Relaxed structures: Zr4CAs4

In Zr4CAs4, every As atom was replaced by P, Sb or Bi. Each began in the structure of Zr4CAs4, and the atoms and the lattice relaxed within its symmetry.

Zr4CAs4 (I4/mmm), relaxed in PBEsol:
{"group": "I4/mmm", "cell": {"a": 4.614, "c": 21.758}, "sites": [["As", "4d", 0, 0.5, 0.25], ["As", "4e", 0, 0, 0.075], ["C", "2b", 0, 0, 0.5], ["Zr", "4c", 0, 0.5, 0], ["Zr", "4e", 0, 0, 0.1946]]}

Zr4CSb4 (I4/mmm), held on the lattice of Zr4CAs4, relaxed in PBEsol:
{"group": "I4/mmm", "cell": {"a": 4.633, "c": 21.553}, "sites": [["C", "2b", 0, 0, 0.5], ["Sb", "4d", 0, 0.5, 0.25], ["Sb", "4e", 0, 0, 0.0744], ["Zr", "4c", 0, 0.5, 0], ["Zr", "4e", 0, 0, 0.192]]}
